Relaxed structures: P63mc BeO(10-10) on I4/mcm TlSe(110)

7 cells of BeO(10-10) on 2 of TlSe(110), with [2-42-3] along [1-1-1]; the film is strained by +0.9% and −3.5% in the plane and +0.7% along its normal. The learned potential PET-MAD placed the film on the substrate, for up to three pairs of terminations. DFT then relaxed up to 6 Å on each side of the interface, with the rest of the substrate held and the rest of the film rigid, and the same atoms of each slab alone.

The interface (98 Be, 98 O, 32 Se and 32 Tl atoms), relaxed in r2SCAN+rVV10:
260
Lattice="6.6879 0 0 0.7206 11.9709 0 0 0 53.76" pbc="T T F"
Tl 2.736 4.391 7.128
Tl 6.44 10.376 7.128
Se 4.293 1.482 7.596
Se 1.309 7.468 7.596
Tl 3.198 0.107 9.614
Tl 5.329 2.881 9.623
Tl 6.902 6.093 9.614
Tl 2.345 8.866 9.623
Se 1.212 3.537 9.696
Se 4.331 5.427 9.659
Se 4.916 9.523 9.696
Se 1.348 11.412 9.659
Se 4.264 1.488 11.677
Se 1.28 7.473 11.677
Tl 0.926 1.496 12.537
Tl 2.778 4.489 12.537
Tl 4.63 7.482 12.537
Tl 6.482 10.475 12.537
Se 6.122 4.489 13.335
Se 3.138 10.475 13.335
Tl 3.344 0 15.38
Se 6.008 0.42 15.38
Se 2.532 2.572 15.38
Tl 5.196 2.993 15.38
Tl 0.36 5.986 15.38
Se 3.025 6.406 15.38
Se 6.236 8.558 15.38
Tl 2.212 8.978 15.38
Se 6.122 4.489 17.424
Se 3.138 10.475 17.424
Tl 0.926 1.496 18.223
Tl 2.778 4.489 18.223
Tl 4.63 7.482 18.223
Tl 6.482 10.475 18.223
Se 4.27 1.496 19.023
Se 1.286 7.482 19.023
Tl 3.344 0 21.067
Tl 5.196 2.993 21.067
Se 1.173 3.413 21.067
Se 4.384 5.565 21.067
Tl 0.36 5.986 21.067
Tl 2.212 8.978 21.067
Se 4.877 9.399 21.067
Se 1.4 11.55 21.067
Se 4.27 1.496 23.111
Se 1.286 7.482 23.111
Tl 0.923 1.498 23.902
Tl 2.8 4.48 23.921
Tl 4.643 7.439 23.946
Tl 6.468 10.46 23.872
Se 6.182 4.489 24.733
Se 3.103 10.419 24.725
Se 6.024 0.404 26.663
Se 2.554 2.475 26.712
Tl 4.14 11.877 26.727
Tl 5.177 3.007 26.765
Se 6.186 8.421 26.761
Tl 2.078 9.04 26.791
Tl 0.473 5.847 26.871
Se 3.071 6.509 26.854
Se 6.099 4.403 28.83
Se 3.164 10.447 28.834
Tl 0.95 1.36 29.176
Tl 4.636 7.648 29.281
O 0.211 0.303 31.844
O 2.22 2.008 31.832
O 4.242 3.713 31.84
O 1.587 7.138 31.828
O 5.611 10.55 31.834
O 6.258 5.43 31.866
O 3.602 8.837 31.854
Be 5.354 6.603 32.05
Be 2.697 10.026 32
Be 4.707 11.719 32.047
Be 5.993 1.473 32.081
Be 1.321 3.191 32.057
Be 3.346 4.887 32.056
Be 0.687 8.307 32.059
Be 1.566 0.731 32.518
Be 3.577 2.444 32.495
Be 5.59 4.155 32.5
Be 0.922 5.866 32.498
Be 2.93 7.569 32.512
Be 4.95 9.283 32.513
Be 6.96 10.983 32.491
O 4.563 1.124 32.57
O 6.584 2.84 32.583
O 1.914 4.55 32.575
O 3.924 6.257 32.581
O 5.945 7.972 32.584
O 1.272 9.682 32.56
O 3.276 11.389 32.569
Be 4.915 0.703 34.197
O 1.234 1.134 34.156
Be 0.244 2.421 34.201
O 3.245 2.842 34.154
Be 2.259 4.13 34.196
O 5.26 4.553 34.161
Be 4.274 5.837 34.196
O 0.591 6.266 34.16
Be 6.289 7.547 34.197
O 2.6 7.975 34.157
Be 1.615 9.261 34.188
O 4.615 9.686 34.158
Be 3.623 10.965 34.189
O 6.629 11.395 34.153
O 3.567 0.275 34.946
Be 2.57 1.583 34.932
O 5.581 1.984 34.946
Be 4.581 3.293 34.93
O 0.91 3.697 34.948
Be 6.596 5.005 34.93
O 2.923 5.406 34.948
Be 1.923 6.714 34.933
O 4.938 7.118 34.948
Be 3.936 8.423 34.931
O 6.953 8.83 34.945
Be 5.951 10.133 34.931
O 2.276 10.538 34.945
Be 1.274 11.841 34.931
O 0.227 0.275 36.493
Be 5.92 1.575 36.503
O 2.24 1.985 36.493
Be 1.245 3.285 36.503
O 4.254 3.695 36.493
Be 3.259 4.995 36.503
O 6.268 5.405 36.493
Be 5.273 6.705 36.503
O 1.594 7.115 36.493
Be 0.599 8.415 36.503
O 3.608 8.826 36.493
Be 2.613 10.126 36.503
O 5.621 10.536 36.493
Be 4.626 11.836 36.503
Be 1.568 0.719 37.287
O 4.58 1.131 37.297
Be 3.582 2.429 37.287
O 6.593 2.841 37.297
Be 5.596 4.139 37.287
O 1.919 4.551 37.297
Be 0.922 5.849 37.287
O 3.933 6.261 37.297
Be 2.936 7.559 37.287
O 5.947 7.971 37.297
Be 4.949 9.269 37.287
O 1.273 9.681 37.297
Be 6.963 10.979 37.287
O 3.286 11.391 37.297
Be 4.913 0.72 38.847
O 1.234 1.13 38.838
Be 0.239 2.43 38.847
O 3.247 2.84 38.838
Be 2.252 4.14 38.847
O 5.261 4.55 38.838
Be 4.266 5.85 38.847
O 0.587 6.26 38.838
Be 6.28 7.56 38.847
O 2.601 7.971 38.838
Be 1.606 9.271 38.847
O 4.614 9.681 38.838
Be 3.62 10.981 38.847
O 6.628 11.391 38.838
O 3.573 0.275 39.641
Be 2.575 1.574 39.631
O 5.586 1.986 39.641
Be 4.589 3.284 39.631
O 0.912 3.696 39.641
Be 6.603 4.994 39.631
O 2.926 5.406 39.641
Be 1.929 6.704 39.631
O 4.94 7.116 39.641
Be 3.942 8.414 39.631
O 6.954 8.826 39.641
Be 5.956 10.124 39.631
O 2.279 10.536 39.641
Be 1.282 11.834 39.631
O 0.227 0.275 41.182
Be 5.92 1.575 41.192
O 2.24 1.985 41.182
Be 1.245 3.285 41.192
O 4.254 3.695 41.182
Be 3.259 4.995 41.192
O 6.268 5.405 41.182
Be 5.273 6.705 41.192
O 1.594 7.115 41.182
Be 0.599 8.415 41.192
O 3.608 8.826 41.182
Be 2.613 10.126 41.192
O 5.621 10.536 41.182
Be 4.626 11.836 41.192
Be 1.568 0.719 41.976
O 4.58 1.131 41.986
Be 3.582 2.429 41.976
O 6.593 2.841 41.986
Be 5.596 4.139 41.976
O 1.919 4.551 41.986
Be 0.922 5.849 41.976
O 3.933 6.261 41.986
Be 2.936 7.559 41.976
O 5.947 7.971 41.986
Be 4.949 9.269 41.976
O 1.273 9.681 41.986
Be 6.963 10.979 41.976
O 3.286 11.391 41.986
Be 4.907 0.728 43.545
O 1.23 1.133 43.525
Be 0.233 2.438 43.545
O 3.244 2.843 43.525
Be 2.247 4.148 43.545
O 5.258 4.553 43.525
Be 4.261 5.858 43.545
O 0.584 6.263 43.525
Be 6.275 7.568 43.545
O 2.598 7.974 43.525
Be 1.6 9.278 43.545
O 4.611 9.684 43.525
Be 3.614 10.988 43.545
O 6.625 11.394 43.525
O 3.57 0.281 44.317
Be 2.583 1.562 44.271
O 5.584 1.991 44.317
Be 4.597 3.272 44.271
O 0.91 3.701 44.317
Be 6.611 4.983 44.271
O 2.923 5.412 44.317
Be 1.936 6.693 44.271
O 4.937 7.122 44.317
Be 3.95 8.403 44.271
O 6.951 8.832 44.317
Be 5.964 10.113 44.271
O 2.277 10.542 44.317
Be 1.29 11.823 44.271
O 0.217 0.276 45.886
O 2.231 1.986 45.886
O 4.245 3.696 45.886
O 6.259 5.406 45.886
O 1.584 7.116 45.886
O 3.598 8.826 45.886
O 5.612 10.536 45.886
Be 5.915 1.586 45.971
Be 1.241 3.297 45.971
Be 3.255 5.007 45.971
Be 5.269 6.717 45.971
Be 0.594 8.427 45.971
Be 2.608 10.137 45.971
Be 4.622 11.847 45.971
Be 1.654 0.608 46.389
Be 3.668 2.319 46.389
Be 5.682 4.029 46.389
Be 1.008 5.739 46.389
Be 3.022 7.449 46.389
Be 5.035 9.159 46.389
Be 7.049 10.869 46.389
O 4.565 1.149 46.632
O 6.579 2.859 46.632
O 1.905 4.569 46.632
O 3.919 6.279 46.632
O 5.933 7.989 46.632
O 1.259 9.699 46.632
O 3.272 11.409 46.632

The strained slab of P63mc BeO(10-10) alone (98 Be and 98 O atoms), relaxed in r2SCAN+rVV10:
196
Lattice="6.6879 0 0 0.7206 11.9709 0 0 0 28" pbc="T T F"
O 0.216 0.28 6.597
O 2.23 1.99 6.597
O 4.244 3.7 6.597
O 6.258 5.41 6.597
O 1.584 7.12 6.597
O 3.598 8.83 6.597
O 5.611 10.54 6.596
Be 6.008 1.448 6.83
Be 1.334 3.158 6.83
Be 3.348 4.868 6.83
Be 5.361 6.578 6.83
Be 0.687 8.289 6.83
Be 2.701 9.998 6.83
Be 4.714 11.709 6.83
Be 1.567 0.716 7.251
O 4.573 1.113 7.338
Be 3.581 2.426 7.251
O 6.587 2.823 7.338
Be 5.595 4.136 7.251
O 1.913 4.533 7.338
Be 0.92 5.846 7.251
O 3.927 6.243 7.338
Be 2.934 7.556 7.251
O 5.94 7.953 7.338
Be 4.948 9.266 7.251
O 1.266 9.664 7.338
Be 6.962 10.976 7.251
O 3.28 11.374 7.338
O 1.234 1.121 8.918
O 3.247 2.83 8.918
O 5.261 4.541 8.918
O 0.587 6.251 8.918
O 2.6 7.961 8.917
O 4.614 9.671 8.918
O 6.628 11.381 8.918
Be 4.919 0.694 8.958
Be 0.245 2.404 8.958
Be 2.259 4.114 8.958
Be 4.272 5.824 8.958
Be 6.286 7.534 8.958
Be 1.612 9.244 8.958
Be 3.626 10.954 8.958
O 3.57 0.262 9.709
Be 2.569 1.569 9.689
O 5.583 1.973 9.709
Be 4.582 3.28 9.689
O 0.909 3.683 9.709
Be 6.596 4.99 9.689
O 2.923 5.393 9.709
Be 1.922 6.7 9.689
O 4.936 7.103 9.709
Be 3.935 8.41 9.689
O 6.95 8.813 9.709
Be 5.949 10.12 9.689
O 2.276 10.523 9.709
Be 1.275 11.83 9.689
O 0.227 0.261 11.254
Be 5.92 1.561 11.264
O 2.241 1.971 11.254
Be 1.246 3.271 11.264
O 4.255 3.681 11.254
Be 3.26 4.981 11.264
O 6.269 5.391 11.254
Be 5.274 6.691 11.264
O 1.594 7.101 11.254
Be 0.599 8.401 11.264
O 3.608 8.811 11.254
Be 2.613 10.111 11.264
O 5.622 10.521 11.254
Be 4.627 11.821 11.264
Be 1.569 0.704 12.048
Be 3.583 2.414 12.048
Be 5.597 4.125 12.048
Be 0.922 5.835 12.048
Be 2.936 7.545 12.048
Be 4.95 9.255 12.048
Be 6.964 10.965 12.048
O 4.58 1.116 12.058
O 6.594 2.826 12.058
O 1.92 4.536 12.058
O 3.933 6.247 12.058
O 5.947 7.957 12.058
O 1.273 9.667 12.058
O 3.287 11.377 12.058
Be 4.913 0.706 13.608
O 1.234 1.116 13.598
Be 0.239 2.416 13.608
O 3.248 2.826 13.598
Be 2.253 4.126 13.608
O 5.262 4.536 13.598
Be 4.267 5.836 13.608
O 0.588 6.246 13.598
Be 6.28 7.546 13.608
O 2.601 7.956 13.598
Be 1.606 9.256 13.608
O 4.615 9.666 13.598
Be 3.62 10.966 13.608
O 6.629 11.377 13.598
O 3.573 0.261 14.402
Be 2.576 1.559 14.392
O 5.587 1.971 14.402
Be 4.59 3.269 14.392
O 0.913 3.681 14.402
Be 6.603 4.979 14.392
O 2.926 5.391 14.402
Be 1.929 6.69 14.392
O 4.94 7.102 14.402
Be 3.943 8.4 14.392
O 6.954 8.812 14.402
Be 5.957 10.11 14.392
O 2.28 10.522 14.402
Be 1.283 11.82 14.392
O 0.227 0.261 15.943
O 2.241 1.971 15.943
O 4.255 3.681 15.943
O 6.269 5.391 15.943
O 1.594 7.101 15.943
O 3.608 8.811 15.943
O 5.622 10.521 15.943
Be 5.92 1.561 15.953
Be 1.246 3.271 15.953
Be 3.26 4.981 15.953
Be 5.274 6.691 15.953
Be 0.599 8.401 15.953
Be 2.613 10.111 15.953
Be 4.627 11.821 15.953
Be 1.569 0.704 16.736
O 4.58 1.116 16.747
Be 3.583 2.414 16.736
O 6.594 2.826 16.747
Be 5.597 4.125 16.736
O 1.92 4.536 16.747
Be 0.922 5.835 16.736
O 3.933 6.247 16.747
Be 2.936 7.545 16.736
O 5.947 7.957 16.747
Be 4.95 9.255 16.736
O 1.273 9.667 16.747
Be 6.964 10.965 16.736
O 3.287 11.377 16.747
Be 4.908 0.713 18.305
O 1.231 1.119 18.286
Be 0.234 2.423 18.305
O 3.245 2.829 18.286
Be 2.248 4.133 18.305
O 5.258 4.539 18.286
Be 4.261 5.844 18.305
O 0.584 6.249 18.286
Be 6.275 7.554 18.305
O 2.598 7.959 18.286
Be 1.601 9.264 18.305
O 4.612 9.669 18.286
Be 3.615 10.974 18.305
O 6.626 11.38 18.286
Be 2.584 1.548 19.032
Be 4.597 3.258 19.032
Be 6.611 4.968 19.032
Be 1.937 6.678 19.032
Be 3.951 8.389 19.032
Be 5.964 10.099 19.032
Be 1.29 11.809 19.032
O 3.57 0.267 19.077
O 5.584 1.977 19.077
O 0.91 3.687 19.077
O 2.924 5.397 19.077
O 4.938 7.107 19.077
O 6.951 8.818 19.077
O 2.277 10.528 19.077
O 0.218 0.261 20.647
O 2.232 1.971 20.647
O 4.245 3.682 20.647
O 6.259 5.392 20.647
O 1.585 7.102 20.647
O 3.599 8.812 20.647
O 5.613 10.522 20.647
Be 5.916 1.572 20.732
Be 1.242 3.282 20.732
Be 3.255 4.992 20.732
Be 5.269 6.702 20.732
Be 0.595 8.413 20.732
Be 2.609 10.123 20.732
Be 4.622 11.833 20.732
Be 1.655 0.594 21.15
Be 3.669 2.304 21.15
Be 5.682 4.014 21.15
Be 1.008 5.724 21.15
Be 3.022 7.435 21.15
Be 5.036 9.145 21.15
Be 7.05 10.855 21.15
O 4.566 1.134 21.393
O 6.58 2.845 21.393
O 1.906 4.555 21.393
O 3.919 6.265 21.393
O 5.933 7.975 21.393
O 1.259 9.685 21.393
O 3.273 11.395 21.393
